Relaxed structures from a DFT study of the reaction CH4* → CH3* + H* on Al-terminated RuAl(100) precovered with 7.4 CH3 per nm²

They can include metastable forms and reference structures, such as a clean host or a free molecule. Learned potentials proposed many of the starting structures, and made any amorphous part.

A slab (Al48C8H24Ru36), relaxed in rev-vdW-DF2 with the first 48 atoms held:
116
Lattice="10.7907 0 0 -4.1503 9.9606 0 0 0 27.5" pbc="T T F"
Al 0 0 6
Al 4.15 0.83 6
Al 8.3 1.66 6
Al 1.66 2.49 6
Al 5.81 3.32 6
Al -0.83 4.15 6
Al 3.32 4.98 6
Al 7.471 5.81 6
Al 0.83 6.64 6
Al 4.98 7.471 6
Al -1.66 8.3 6
Al 2.49 9.131 6
Ru 2.075 0.415 7.496
Ru 6.225 1.245 7.496
Ru -0.415 2.075 7.496
Ru 3.735 2.905 7.496
Ru 7.886 3.735 7.496
Ru 1.245 4.565 7.496
Ru 5.395 5.395 7.496
Ru -1.245 6.225 7.496
Ru 2.905 7.056 7.496
Ru 7.055 7.886 7.496
Ru 0.415 8.716 7.496
Ru 4.565 9.546 7.496
Al 0 0 8.993
Al 4.15 0.83 8.993
Al 8.3 1.66 8.993
Al 1.66 2.49 8.993
Al 5.81 3.32 8.993
Al -0.83 4.15 8.993
Al 3.32 4.98 8.993
Al 7.471 5.81 8.993
Al 0.83 6.64 8.993
Al 4.98 7.471 8.993
Al -1.66 8.3 8.993
Al 2.49 9.131 8.993
Ru 2.075 0.415 10.489
Ru 6.225 1.245 10.489
Ru -0.415 2.075 10.489
Ru 3.735 2.905 10.489
Ru 7.886 3.735 10.489
Ru 1.245 4.565 10.489
Ru 5.395 5.395 10.489
Ru -1.245 6.225 10.489
Ru 2.905 7.056 10.489
Ru 7.055 7.886 10.489
Ru 0.415 8.716 10.489
Ru 4.565 9.546 10.489
Al 4.137 0.818 11.981
Al 8.278 1.658 11.979
Al 1.676 2.513 11.964
Al 5.822 3.327 11.989
Al -0.836 4.133 11.981
Al 3.325 4.987 11.989
Al 7.482 5.831 11.993
Al 0.832 6.653 11.989
Al 4.965 7.447 11.997
Al -1.653 8.279 11.979
Al 2.505 9.149 11.993
Al 6.632 9.948 11.977
Ru 2.053 0.411 13.466
Ru 6.155 1.251 13.518
Ru -0.41 2.053 13.466
Ru 3.788 2.879 13.525
Ru 7.878 3.789 13.531
Ru 1.201 4.604 13.525
Ru 5.453 5.389 13.532
Ru -1.212 6.163 13.518
Ru 2.877 7.106 13.532
Ru 7.003 7.894 13.525
Ru 0.468 8.729 13.531
Ru 4.593 9.5 13.526
Al 8.275 1.657 14.7
Al 1.673 2.509 14.72
Al 3.325 4.987 14.727
Al -1.653 8.276 14.7
Al 0.007 0.011 15.075
Al 4.066 0.779 15.079
Al 5.843 3.325 15.1
Al -0.845 4.053 15.079
Al 7.53 5.879 15.086
Al 0.822 6.673 15.1
Al 4.939 7.408 15.087
Al 2.531 9.211 15.087
C 3.644 0.628 17.032
C -0.826 3.603 17.032
C 7.835 6.257 17.026
C 2.763 9.631 17.028
C 0.106 0.166 17.063
C 5.874 3.305 17.095
C 0.794 6.693 17.095
C 4.751 7.115 17.053
H 6.635 0.719 17.213
H 9.436 2.649 17.207
H -1.878 6.386 17.21
H -1.204 9.749 17.206
H 5.173 6.139 17.33
H 3.688 7.112 17.333
H 7.338 7.195 17.308
H 3.817 9.514 17.314
H 0.699 1.044 17.364
H 3.132 1.532 17.408
H 0.203 3.453 17.404
H 9.904 0.282 17.525
H 5.331 2.446 17.509
H 6.905 3.265 17.483
H 5.408 4.209 17.517
H 0.262 5.828 17.511
H 1.811 6.673 17.515
H 0.305 7.602 17.485
H -3.571 9.25 17.531
H 4.516 0.455 17.676
H -1.301 4.353 17.679
H 7.473 5.479 17.715
H 5.247 7.869 17.681
H 2.17 9.007 17.713
